Relaxed structures from a DFT study of an adatom of Hf on free-standing monolayer 2H-MoS2

They can include metastable forms and reference structures, such as a clean host or a free molecule. Learned potentials proposed many of the starting structures, and made any amorphous part.

A slab (HfMo36S72, charge +1, net moment 1 μB), relaxed in HSE06:
109
Lattice="18.902 0 0 -9.451 16.3696 0 0 0 19" pbc="T T F"
S 6.271 1.829 7.333
S 9.429 1.827 7.31
S 12.584 1.829 7.324
S 7.849 4.563 7.323
S 11.009 4.562 7.31
S 14.18 4.557 7.34
S -3.135 7.262 7.348
S 9.428 7.296 7.333
S 12.598 7.288 7.316
S -4.724 10.006 7.331
S -1.56 9.995 7.345
S -3.151 12.729 7.331
S 0.019 12.726 7.347
S -1.587 15.457 7.316
S 1.569 15.452 7.34
S 3.113 1.827 7.405
S 15.776 1.847 7.43
S -1.554 4.511 7.421
S 1.564 4.518 7.419
S 4.702 4.553 7.365
S 0.012 7.258 7.38
S 3.15 7.276 7.384
S 6.284 7.293 7.365
S 1.596 10.002 7.38
S 4.745 10.029 7.419
S 7.85 10.032 7.405
S 11.013 10.02 7.351
S -6.322 12.744 7.372
S 3.193 12.732 7.421
S 4.713 15.425 7.43
S -4.746 15.463 7.35
S -0.013 1.747 7.535
S 6.356 12.779 7.535
S 9.406 12.773 7.496
S -7.934 15.479 7.496
S 7.86 15.47 7.682
Mo 3.184 0.005 8.947
Mo 6.304 0.002 8.876
Mo 9.428 0.007 8.863
Mo 12.554 0.041 8.893
Mo 4.723 2.735 8.915
Mo 7.861 2.738 8.865
Mo 10.999 2.744 8.863
Mo 14.118 2.749 8.893
Mo 3.149 5.459 8.937
Mo 6.293 5.461 8.898
Mo 9.436 5.465 8.865
Mo 12.584 5.473 8.864
Mo 15.747 5.459 8.915
Mo -4.725 8.183 8.875
Mo -1.573 8.184 8.904
Mo 1.575 8.185 8.929
Mo 4.723 8.185 8.937
Mo 7.869 8.184 8.915
Mo 11.026 8.181 8.876
Mo -6.289 10.905 8.896
Mo -3.144 10.909 8.88
Mo 0.002 10.912 8.904
Mo 9.464 10.882 8.947
Mo -4.713 13.636 8.896
Mo -1.573 13.642 8.875
Mo 1.57 13.644 8.915
Mo 15.621 0.075 9
Mo -1.567 2.743 9.025
Mo 1.579 2.727 9.006
Mo 0.002 5.462 8.955
Mo 3.147 10.908 8.955
Mo 6.304 10.91 9.006
Mo -7.839 13.62 8.994
Mo 4.717 13.627 9.025
Mo 7.921 13.619 9.171
Mo -9.409 16.342 9.171
S 6.317 1.818 10.43
S 9.428 1.83 10.408
S 12.536 1.857 10.441
S 7.878 4.546 10.423
S 11.005 4.562 10.409
S 14.127 4.58 10.433
S -3.165 7.289 10.445
S 9.46 7.262 10.431
S 12.597 7.276 10.419
S -4.711 9.992 10.43
S -1.583 10.008 10.444
S -3.132 12.725 10.43
S -0.019 12.738 10.444
S -1.578 15.464 10.419
S 1.522 15.487 10.433
S 3.2 1.824 10.505
S -1.588 4.607 10.511
S 1.588 4.577 10.513
S 4.741 4.55 10.465
S -0.009 7.298 10.478
S 3.148 7.277 10.482
S 6.306 7.261 10.465
S 1.552 10 10.478
S 4.706 9.977 10.514
S 7.896 9.959 10.506
S 11.064 9.96 10.453
S -6.233 12.693 10.479
S 3.092 12.713 10.511
S -4.669 15.449 10.453
S 0.021 1.869 10.61
S 15.679 1.948 10.563
S 9.567 12.593 10.561
S 6.268 12.689 10.61
S -7.698 15.43 10.561
S 4.578 15.459 10.563
S 8.53 15.083 11.132
Hf 6.602 16.195 11.69

A slab (HfMo36S72, net moment 2 μB), relaxed in HSE06:
109
Lattice="18.902 0 0 -9.451 16.3696 0 0 0 19" pbc="T T F"
S 9.438 1.822 7.344
S 11.017 4.557 7.343
S 12.6 7.293 7.347
S -1.591 15.453 7.348
S 3.117 1.827 7.434
S 6.276 1.826 7.365
S 12.597 1.821 7.365
S 15.789 1.877 7.45
S -1.551 4.524 7.448
S 1.566 4.522 7.448
S 4.706 4.552 7.396
S 7.855 4.559 7.356
S 14.185 4.571 7.367
S -3.135 7.271 7.378
S 0.012 7.263 7.411
S 3.151 7.275 7.415
S 6.286 7.29 7.396
S 9.433 7.293 7.365
S -4.725 10.01 7.363
S -1.564 9.997 7.376
S 1.592 10 7.411
S 4.743 10.024 7.448
S 7.852 10.029 7.434
S 11.014 10.022 7.381
S -6.325 12.747 7.404
S -3.156 12.729 7.363
S 0.012 12.721 7.379
S 3.183 12.723 7.449
S 1.56 15.441 7.368
S -4.747 15.462 7.381
S 9.406 12.773 7.52
S 4.695 15.399 7.451
S -7.934 15.479 7.52
S -0.011 1.756 7.561
S 6.349 12.773 7.561
S 7.823 15.491 7.736
Mo 6.301 -0.001 8.908
Mo 9.425 0 8.895
Mo 12.545 0.007 8.926
Mo 4.727 2.733 8.944
Mo 7.867 2.733 8.897
Mo 11.008 2.739 8.895
Mo 14.143 2.775 8.926
Mo -3.152 5.472 8.945
Mo 6.297 5.459 8.929
Mo 9.443 5.462 8.897
Mo 12.588 5.48 8.894
Mo -4.725 8.189 8.907
Mo -1.574 8.19 8.936
Mo 7.873 8.181 8.944
Mo 11.027 8.185 8.907
Mo -6.291 10.908 8.927
Mo -3.147 10.911 8.913
Mo -0.003 10.91 8.936
Mo -4.716 13.636 8.927
Mo -1.579 13.639 8.907
Mo 1.561 13.636 8.946
Mo 3.181 0.003 8.976
Mo 15.54 0.123 9.013
Mo 1.584 2.73 9.033
Mo 0.005 5.469 8.985
Mo 3.151 5.459 8.967
Mo 1.575 8.185 8.96
Mo 4.724 8.183 8.966
Mo 3.142 10.903 8.986
Mo 6.304 10.905 9.032
Mo 9.465 10.885 8.975
Mo -7.845 13.623 9.024
Mo -1.555 2.762 9.053
Mo 4.707 13.607 9.053
Mo 7.913 13.603 9.183
Mo -9.4 16.356 9.183
S 9.437 1.825 10.439
S 11.014 4.557 10.438
S 3.2 1.823 10.532
S 6.32 1.816 10.461
S 12.553 1.847 10.464
S 4.744 4.549 10.494
S 7.883 4.543 10.453
S -1.584 4.619 10.543
S 1.59 4.578 10.542
S 14.133 4.595 10.467
S -3.164 7.297 10.476
S -0.008 7.301 10.509
S 3.149 7.276 10.512
S 6.309 7.259 10.493
S 9.463 7.26 10.46
S 12.598 7.281 10.451
S -4.714 9.996 10.462
S -1.586 10.01 10.477
S 1.549 9.998 10.509
S 4.707 9.975 10.542
S 7.898 9.958 10.532
S 11.061 9.965 10.483
S -6.24 12.697 10.509
S -3.137 12.726 10.462
S -0.025 12.733 10.477
S 3.084 12.704 10.544
S -4.674 15.449 10.483
S -1.582 15.46 10.451
S 1.513 15.474 10.467
S 0.029 1.868 10.635
S 15.697 1.997 10.631
S 9.556 12.601 10.589
S 6.273 12.682 10.635
S -7.71 15.435 10.589
S 4.546 15.419 10.632
S 8.504 15.096 11.158
Hf 6.572 16.215 11.657

A slab (HfMo36S72), relaxed in HSE06:
109
Lattice="18.902 0 0 -9.451 16.3696 0 0 0 19" pbc="T T F"
S 9.423 1.827 7.322
S 12.56 1.843 7.299
S 7.846 4.564 7.342
S 11.004 4.567 7.321
S 14.185 4.555 7.35
S 12.6 7.291 7.331
S -1.59 15.453 7.331
S 3.109 1.825 7.432
S 6.267 1.828 7.354
S -1.557 4.507 7.448
S 1.561 4.516 7.446
S 4.699 4.553 7.39
S -3.134 7.263 7.369
S 0.01 7.258 7.407
S 3.149 7.276 7.411
S 6.282 7.295 7.39
S 9.426 7.3 7.354
S -4.722 10.007 7.354
S -1.56 9.995 7.37
S 1.596 10.004 7.407
S 4.745 10.032 7.446
S 7.85 10.036 7.431
S 11.015 10.021 7.374
S -6.321 12.744 7.397
S -3.151 12.728 7.354
S 0.02 12.724 7.369
S 3.194 12.737 7.449
S 1.573 15.449 7.35
S -4.746 15.461 7.374
S 15.777 1.832 7.457
S 9.408 12.774 7.524
S 4.727 15.432 7.457
S -7.934 15.477 7.524
S -0.02 1.746 7.567
S 6.353 12.785 7.566
S 7.85 15.475 7.727
Mo 6.305 0 8.896
Mo 9.428 0.007 8.871
Mo 12.568 0.089 8.867
Mo 4.722 2.734 8.938
Mo 7.86 2.738 8.882
Mo 10.997 2.745 8.872
Mo 14.083 2.714 8.867
Mo -3.152 5.459 8.934
Mo 6.292 5.462 8.92
Mo 9.435 5.466 8.881
Mo 12.583 5.473 8.87
Mo -4.726 8.182 8.895
Mo -1.576 8.185 8.929
Mo 7.869 8.185 8.938
Mo 11.028 8.181 8.896
Mo -6.287 10.904 8.919
Mo -3.143 10.909 8.904
Mo -0.001 10.914 8.929
Mo -4.711 13.634 8.92
Mo -1.573 13.643 8.895
Mo 1.572 13.642 8.935
Mo 3.186 0.002 8.973
Mo 1.577 2.725 9.033
Mo 0 5.461 8.982
Mo 3.147 5.459 8.962
Mo 1.574 8.186 8.955
Mo 4.722 8.186 8.962
Mo 3.147 10.91 8.982
Mo 6.304 10.913 9.032
Mo 9.467 10.881 8.972
Mo -7.836 13.618 9.021
Mo 15.617 0.078 9.055
Mo -1.569 2.744 9.059
Mo 4.715 13.628 9.059
Mo 7.924 13.611 9.2
Mo -9.401 16.343 9.201
S 6.32 1.817 10.45
S 9.432 1.827 10.417
S 7.88 4.544 10.441
S 14.121 4.544 10.423
S 11.01 4.56 10.417
S 9.462 7.26 10.449
S 12.6 7.267 10.435
S -1.568 15.466 10.436
S 1.551 15.51 10.423
S 3.199 1.822 10.53
S 12.536 1.857 10.468
S 4.741 4.549 10.487
S -1.594 4.612 10.536
S 1.586 4.576 10.54
S -3.17 7.285 10.466
S -0.011 7.298 10.503
S 3.147 7.278 10.507
S 6.307 7.261 10.487
S -4.71 9.989 10.452
S -1.584 10.009 10.469
S 1.55 10.002 10.503
S 4.706 9.98 10.539
S 7.898 9.96 10.529
S 11.067 9.957 10.475
S -6.229 12.69 10.503
S -3.13 12.726 10.452
S -0.018 12.744 10.466
S 3.085 12.715 10.537
S -4.664 15.448 10.475
S 0.018 1.866 10.64
S 9.571 12.591 10.589
S 6.27 12.692 10.639
S -7.694 15.426 10.589
S 15.703 1.954 10.655
S 4.585 15.435 10.656
S 8.53 15.082 11.156
Hf 6.59 16.204 11.701

A slab (HfMo36S72, net moment 4 μB), relaxed in HSE06:
109
Lattice="18.902 0 0 -9.451 16.3696 0 0 0 19" pbc="T T F"
S 6.29 1.817 7.136
S 9.446 1.817 7.125
S 12.6 1.819 7.129
S 15.744 1.82 7.136
S 1.573 4.541 7.146
S 4.719 4.539 7.136
S 7.87 4.544 7.124
S 11.023 4.545 7.121
S 14.175 4.547 7.126
S -1.576 4.55 7.134
S -3.149 7.277 7.123
S 0.002 7.272 7.131
S 3.15 7.274 7.129
S 6.297 7.272 7.125
S 9.448 7.273 7.121
S 12.601 7.275 7.12
S -4.723 10.003 7.123
S -1.572 10.005 7.125
S 1.579 10.005 7.127
S 4.727 10.005 7.128
S 7.876 10.002 7.129
S 11.025 10.002 7.126
S -6.298 12.729 7.134
S -3.152 12.735 7.132
S 0.003 12.734 7.127
S 3.161 12.738 7.134
S 6.311 12.736 7.14
S 9.448 12.724 7.137
S -4.731 15.461 7.147
S -1.576 15.459 7.129
S 1.577 15.46 7.127
S 4.734 15.466 7.139
S -0.006 1.821 7.172
S 3.142 1.814 7.156
S -7.876 15.453 7.172
S 7.899 15.473 7.183
Mo 0.038 0.02 8.71
Mo 3.159 0.001 8.712
Mo 9.452 -0.001 8.674
Mo 12.598 0.001 8.679
Mo 15.739 0.029 8.694
Mo 1.581 2.735 8.711
Mo 4.724 2.727 8.693
Mo 7.874 2.727 8.675
Mo 11.021 2.729 8.671
Mo 14.168 2.735 8.682
Mo 17.296 2.741 8.688
Mo -3.156 5.464 8.675
Mo -0.002 5.46 8.688
Mo 3.152 5.462 8.683
Mo 6.299 5.455 8.675
Mo 9.448 5.455 8.669
Mo 12.597 5.458 8.669
Mo -4.725 8.184 8.669
Mo -1.575 8.187 8.673
Mo 1.576 8.188 8.676
Mo 4.725 8.185 8.675
Mo 7.874 8.18 8.672
Mo 11.025 8.18 8.669
Mo -6.297 10.904 8.675
Mo -3.148 10.912 8.674
Mo 0.003 10.914 8.674
Mo 3.153 10.914 8.676
Mo 6.3 10.909 8.679
Mo 9.453 10.902 8.683
Mo -4.723 13.637 8.688
Mo -1.572 13.64 8.676
Mo 1.578 13.643 8.676
Mo 4.733 13.646 8.687
Mo 7.894 13.616 8.695
Mo 11.022 13.608 8.689
Mo -3.144 16.367 8.683
S 6.308 1.818 10.231
S 9.45 1.819 10.221
S 12.589 1.823 10.224
S 15.73 1.837 10.248
S 7.877 4.547 10.22
S 11.022 4.549 10.217
S -1.59 4.567 10.233
S 1.582 4.571 10.241
S 4.729 4.554 10.231
S 14.167 4.558 10.223
S -3.153 7.282 10.22
S -0.001 7.284 10.226
S 3.152 7.284 10.226
S 6.3 7.274 10.221
S 9.451 7.271 10.217
S 12.6 7.274 10.216
S -4.721 9.997 10.22
S -1.572 10.005 10.221
S 1.576 10.007 10.223
S 4.724 10.001 10.225
S 7.874 9.991 10.225
S 11.031 9.989 10.223
S -6.29 12.708 10.234
S -3.143 12.726 10.226
S 0.004 12.731 10.223
S 3.151 12.732 10.226
S 6.3 12.719 10.234
S 9.456 12.704 10.248
S -4.701 15.453 10.241
S -1.567 15.457 10.226
S 1.572 15.46 10.225
S 4.714 15.466 10.234
S 3.159 1.824 10.259
S 7.876 15.461 10.275
S -0.014 1.9 10.353
S -7.81 15.405 10.355
Hf 0.069 0.037 11.88

A slab (HfMo36S72), relaxed in HSE06:
109
Lattice="18.902 0 0 -9.451 16.3696 0 0 0 19" pbc="T T F"
S 9.439 1.823 7.344
S 11.018 4.559 7.347
S -1.591 15.452 7.345
S 3.12 1.828 7.433
S 6.278 1.827 7.364
S 12.598 1.826 7.365
S 1.567 4.523 7.448
S 4.708 4.554 7.396
S 7.857 4.561 7.357
S 14.186 4.564 7.375
S -3.136 7.267 7.382
S 0.011 7.261 7.411
S 3.152 7.277 7.414
S 6.288 7.292 7.397
S 9.433 7.295 7.367
S 12.6 7.291 7.351
S -4.726 10.008 7.365
S -1.565 9.994 7.377
S 1.591 9.999 7.409
S 4.745 10.027 7.448
S 7.852 10.032 7.436
S 11.013 10.023 7.384
S -6.326 12.746 7.405
S -3.156 12.727 7.362
S 0.009 12.719 7.376
S 3.18 12.721 7.447
S 1.556 15.441 7.364
S 4.689 15.397 7.445
S -4.745 15.461 7.38
S 15.788 1.864 7.463
S -1.552 4.519 7.452
S 9.403 12.778 7.525
S -7.929 15.48 7.518
S -0.008 1.759 7.561
S 6.351 12.778 7.563
S 7.828 15.495 7.739
Mo 6.303 -0.001 8.906
Mo 9.424 -0.001 8.893
Mo 12.541 0.009 8.917
Mo 4.73 2.734 8.943
Mo 7.868 2.734 8.897
Mo 11.008 2.74 8.897
Mo 14.14 2.767 8.935
Mo 6.298 5.461 8.929
Mo 9.443 5.463 8.899
Mo 12.589 5.478 8.899
Mo -4.725 8.188 8.91
Mo -1.574 8.188 8.937
Mo 7.873 8.183 8.946
Mo 11.027 8.186 8.91
Mo -6.291 10.908 8.929
Mo -3.147 10.91 8.913
Mo -0.005 10.909 8.935
Mo -4.715 13.636 8.927
Mo -1.579 13.638 8.906
Mo 1.558 13.634 8.943
Mo 3.185 0.003 8.975
Mo 15.536 0.101 9.02
Mo 1.588 2.731 9.032
Mo -3.152 5.468 8.951
Mo 0.005 5.467 8.987
Mo 3.153 5.46 8.966
Mo 1.575 8.184 8.959
Mo 4.725 8.184 8.966
Mo 3.141 10.902 8.984
Mo 6.303 10.909 9.034
Mo 9.463 10.888 8.978
Mo -7.843 13.625 9.025
Mo -1.549 2.76 9.058
Mo 4.702 13.61 9.052
Mo 7.913 13.613 9.191
Mo -9.391 16.361 9.182
S 9.436 1.823 10.438
S 11.013 4.557 10.442
S -1.581 15.459 10.45
S 3.205 1.823 10.531
S 6.321 1.816 10.46
S 12.548 1.841 10.469
S 4.745 4.55 10.493
S 7.883 4.543 10.454
S -1.582 4.617 10.547
S 1.594 4.579 10.541
S 14.133 4.591 10.472
S -3.164 7.295 10.479
S -0.007 7.3 10.509
S 3.15 7.277 10.511
S 6.309 7.261 10.494
S 9.462 7.262 10.463
S 12.598 7.281 10.454
S -4.713 9.995 10.464
S -1.586 10.009 10.477
S 1.548 9.997 10.508
S 4.706 9.977 10.542
S 7.897 9.961 10.534
S 11.061 9.967 10.485
S -6.238 12.698 10.509
S -3.137 12.726 10.462
S -0.027 12.732 10.475
S 3.08 12.703 10.541
S -4.671 15.449 10.483
S 1.513 15.474 10.463
S 0.037 1.87 10.637
S 15.7 1.992 10.638
S 9.557 12.605 10.591
S 6.269 12.688 10.637
S -7.704 15.436 10.59
S 4.55 15.409 10.639
S 8.508 15.102 11.159
Hf 6.564 16.203 11.656

A slab (HfMo36S72, charge -1, net moment 1 μB), relaxed in r2SCAN+rVV10:
109
Lattice="19.0338 0 0 -9.5169 16.4837 0 0 0 19" pbc="T T F"
S -0.017 1.82 6.62
S -1.599 4.65 6.641
S -7.874 15.52 6.641
S 3.15 1.823 6.696
S 6.326 1.825 6.744
S 12.67 1.835 6.747
S 15.801 1.803 6.664
S 1.569 4.562 6.696
S 4.736 4.565 6.744
S 14.25 4.573 6.73
S -3.191 7.339 6.729
S -0.005 7.346 6.719
S 3.158 7.312 6.744
S -4.768 10.067 6.747
S -1.592 10.078 6.741
S 1.581 10.075 6.747
S -6.342 12.796 6.729
S -3.17 12.811 6.741
S -0.002 12.818 6.749
S 6.339 12.802 6.748
S 9.499 12.8 6.73
S 7.878 15.529 6.665
S -4.743 15.552 6.719
S -1.587 15.562 6.747
S 4.734 15.553 6.729
S 9.499 1.826 6.758
S 7.908 4.568 6.76
S 11.08 4.571 6.757
S 6.325 7.311 6.761
S 9.496 7.313 6.762
S 12.671 7.319 6.752
S 4.747 10.06 6.759
S 7.913 10.056 6.758
S 11.089 10.06 6.752
S 3.164 12.812 6.751
S 1.575 15.564 6.751
Mo -1.61 2.787 8.114
Mo -9.493 16.442 8.115
Mo 1.511 2.703 8.228
Mo -0.017 5.489 8.244
Mo -6.357 16.47 8.244
Mo 6.339 16.48 8.244
Mo 4.716 2.728 8.283
Mo 7.906 2.735 8.311
Mo 11.088 2.74 8.312
Mo 14.276 2.748 8.282
Mo 3.135 5.466 8.283
Mo 6.316 5.477 8.311
Mo 9.496 5.483 8.317
Mo 12.676 5.486 8.303
Mo 15.856 5.492 8.259
Mo -1.596 8.241 8.285
Mo 1.573 8.237 8.294
Mo 4.737 8.225 8.312
Mo 7.911 8.229 8.317
Mo 11.087 8.232 8.311
Mo 14.266 8.236 8.3
Mo -3.179 10.984 8.3
Mo -0.007 10.986 8.303
Mo 3.163 10.983 8.31
Mo 6.332 10.979 8.313
Mo 9.504 10.981 8.303
Mo 12.68 10.982 8.3
Mo -4.763 13.727 8.285
Mo -1.591 13.73 8.302
Mo 1.581 13.733 8.307
Mo 4.754 13.732 8.298
Mo 7.933 13.736 8.283
Mo 11.099 13.731 8.259
Mo -3.183 16.473 8.293
Mo -0.009 16.477 8.31
Mo 3.167 16.481 8.298
S 3.065 1.805 9.812
S 15.939 1.831 9.82
S -1.554 4.513 9.783
S 1.511 4.498 9.813
S 4.708 4.549 9.85
S 14.286 4.577 9.835
S -3.171 7.304 9.84
S -0.014 7.301 9.828
S -6.362 12.831 9.84
S 9.522 12.829 9.836
S -7.97 15.626 9.783
S -4.786 15.567 9.828
S 4.775 15.577 9.833
S 7.971 15.636 9.821
S 6.298 1.817 9.852
S 9.498 1.823 9.867
S 12.697 1.831 9.851
S 7.902 4.564 9.869
S 11.093 4.571 9.867
S 3.138 7.292 9.853
S 6.318 7.307 9.869
S 9.501 7.316 9.871
S 12.682 7.317 9.859
S -4.766 10.068 9.856
S -1.594 10.062 9.853
S 1.574 10.062 9.859
S 4.743 10.06 9.867
S 7.92 10.067 9.867
S 11.093 10.07 9.859
S -3.185 12.817 9.853
S -0.007 12.815 9.86
S 3.171 12.819 9.861
S 6.349 12.827 9.851
S -1.602 15.561 9.859
S 1.585 15.566 9.861
Hf -0.545 1.52 10.416
S 0.387 2.067 12.38

A slab (HfMo36S72, charge -1, net moment 5 μB), relaxed in r2SCAN+rVV10:
109
Lattice="19.0338 0 0 -9.5169 16.4837 0 0 0 19" pbc="T T F"
S 6.341 1.829 7.149
S 9.517 1.829 7.144
S 12.694 1.829 7.149
S 4.755 4.575 7.149
S 7.929 4.577 7.142
S 11.105 4.577 7.142
S 14.28 4.576 7.149
S -3.169 7.327 7.146
S 3.17 7.327 7.146
S 6.343 7.327 7.144
S 9.517 7.327 7.142
S 12.692 7.327 7.144
S -4.755 10.074 7.146
S -1.584 10.073 7.147
S 1.586 10.073 7.147
S 4.756 10.074 7.147
S 7.932 10.078 7.149
S 11.103 10.078 7.149
S 0.001 12.819 7.147
S -1.586 15.564 7.147
S 1.587 15.564 7.147
S 0 1.829 7.196
S 3.173 1.831 7.159
S 15.861 1.831 7.159
S -1.584 4.578 7.155
S 1.585 4.578 7.155
S 0 7.322 7.152
S -6.343 12.821 7.155
S -3.175 12.822 7.152
S 3.176 12.822 7.152
S 6.345 12.822 7.155
S 9.518 12.82 7.159
S -7.931 15.568 7.195
S -4.759 15.567 7.155
S 4.76 15.567 7.155
S 7.933 15.569 7.196
Mo 0.002 -0.001 8.711
Mo 3.193 0.011 8.72
Mo 15.841 0.011 8.72
Mo 4.762 2.748 8.711
Mo 7.932 2.746 8.699
Mo 11.102 2.746 8.699
Mo 14.272 2.749 8.711
Mo 1.607 2.759 8.72
Mo 17.427 2.759 8.72
Mo -3.172 5.501 8.705
Mo 0 5.495 8.714
Mo 3.173 5.501 8.705
Mo 6.345 5.495 8.699
Mo 9.517 5.494 8.696
Mo 12.689 5.495 8.699
Mo -4.756 8.243 8.701
Mo -1.585 8.244 8.704
Mo 1.586 8.244 8.704
Mo 4.757 8.243 8.701
Mo 7.93 8.241 8.699
Mo 11.104 8.241 8.699
Mo -6.338 10.984 8.705
Mo -3.169 10.988 8.704
Mo 0.001 10.989 8.703
Mo 3.17 10.988 8.704
Mo 6.339 10.985 8.706
Mo 9.517 10.985 8.711
Mo -4.757 13.735 8.714
Mo -1.583 13.734 8.704
Mo 1.584 13.734 8.704
Mo 4.758 13.735 8.714
Mo 7.93 13.713 8.72
Mo 11.105 13.713 8.72
Mo -3.165 16.48 8.706
Mo 0 16.481 8.701
Mo 3.166 16.48 8.706
S 3.186 1.839 10.284
S 6.352 1.832 10.26
S 9.517 1.831 10.254
S 12.682 1.832 10.26
S 15.847 1.839 10.284
S -1.595 4.596 10.272
S 1.596 4.595 10.272
S 4.763 4.584 10.26
S 7.932 4.579 10.252
S 11.102 4.579 10.252
S 14.272 4.585 10.26
S -3.172 7.332 10.26
S 0 7.33 10.262
S 3.173 7.332 10.26
S 6.345 7.326 10.254
S 9.517 7.324 10.252
S 12.69 7.326 10.254
S -4.753 10.069 10.26
S -1.584 10.074 10.261
S 1.585 10.074 10.261
S 4.754 10.069 10.26
S 7.928 10.066 10.26
S 11.107 10.066 10.26
S -6.333 12.803 10.272
S -3.168 12.818 10.262
S 0.001 12.818 10.261
S 3.169 12.818 10.262
S 6.335 12.804 10.273
S 9.517 12.804 10.283
S -4.738 15.567 10.272
S -1.58 15.565 10.26
S 1.581 15.565 10.26
S 4.739 15.567 10.272
S 0 1.904 10.409
S -7.869 15.531 10.407
S 7.87 15.532 10.407
Hf 0.001 0 11.858

A slab (HfMo36S72, charge -1, net moment 1 μB), relaxed in r2SCAN+rVV10:
109
Lattice="19.0338 0 0 -9.5169 16.4837 0 0 0 19" pbc="T T F"
S 9.5 1.836 7.342
S 12.661 1.848 7.33
S 11.091 4.593 7.343
S -1.602 15.557 7.348
S 3.138 1.837 7.442
S 6.318 1.837 7.37
S 4.738 4.584 7.405
S 7.909 4.592 7.36
S 14.287 4.591 7.37
S -3.155 7.317 7.387
S 0.01 7.312 7.422
S 3.172 7.327 7.425
S 6.331 7.343 7.406
S 9.499 7.347 7.373
S 12.691 7.346 7.35
S -4.755 10.078 7.373
S -1.573 10.065 7.387
S 1.603 10.071 7.421
S 7.91 10.101 7.446
S 11.095 10.091 7.391
S -6.365 12.831 7.414
S -3.175 12.814 7.371
S 0.014 12.808 7.385
S 1.579 15.55 7.367
S -4.777 15.565 7.388
S 15.903 1.876 7.457
S -1.564 4.552 7.458
S 1.576 4.551 7.458
S 4.778 10.097 7.459
S 3.205 12.815 7.455
S 9.478 12.859 7.53
S 4.742 15.514 7.46
S -7.982 15.58 7.526
S -0.016 1.769 7.568
S 6.391 12.865 7.571
S 7.87 15.602 7.77
Mo 9.491 0 8.896
Mo 12.651 0.059 8.9
Mo 14.206 2.739 8.898
Mo 7.922 2.752 8.907
Mo 11.085 2.758 8.901
Mo 6.341 5.497 8.943
Mo 9.508 5.5 8.908
Mo 12.676 5.517 8.897
Mo -4.757 8.243 8.923
Mo 11.109 8.24 8.923
Mo -6.33 10.981 8.946
Mo -3.166 10.985 8.931
Mo -4.744 13.727 8.944
Mo -1.587 13.734 8.92
Mo -3.167 16.481 8.92
Mo 3.209 -0.001 8.99
Mo 1.592 2.744 9.048
Mo 4.76 2.751 8.959
Mo -3.171 5.504 8.96
Mo 0.004 5.504 9.004
Mo 3.174 5.497 8.983
Mo -1.587 8.245 8.954
Mo 1.586 8.242 8.978
Mo 4.757 8.24 8.984
Mo 7.929 8.239 8.961
Mo -0.004 10.987 8.953
Mo 3.165 10.982 9.003
Mo 9.536 10.96 8.995
Mo -7.893 13.715 9.042
Mo 1.577 13.73 8.957
Mo 15.646 0.13 9.052
Mo -1.563 2.781 9.075
Mo 6.35 10.986 9.051
Mo 4.738 13.699 9.074
Mo 7.971 13.69 9.199
Mo -9.454 16.472 9.196
S 6.366 1.828 10.48
S 9.506 1.834 10.451
S 12.634 1.86 10.506
S 4.777 4.579 10.516
S 7.94 4.573 10.474
S 11.095 4.587 10.452
S 14.226 4.581 10.458
S -3.189 7.339 10.5
S -0.009 7.35 10.534
S 3.171 7.326 10.537
S 6.353 7.31 10.517
S 9.531 7.309 10.483
S 12.691 7.322 10.472
S 11.143 10.031 10.509
S -4.743 10.061 10.488
S -1.596 10.079 10.505
S 1.561 10.069 10.534
S -6.278 12.783 10.534
S -3.154 12.814 10.486
S -0.021 12.828 10.498
S -4.701 15.555 10.506
S -1.583 15.569 10.47
S 1.553 15.606 10.461
S 3.222 1.833 10.555
S 1.601 4.605 10.567
S -1.596 4.65 10.57
S 4.742 10.048 10.567
S 7.955 10.03 10.558
S 9.627 12.69 10.617
S 3.103 12.794 10.57
S -7.759 15.541 10.614
S 0.028 1.871 10.662
S 15.845 1.999 10.727
S 6.321 12.779 10.664
S 4.591 15.503 10.711
S 8.556 15.219 11.179
Hf 6.604 16.325 11.67
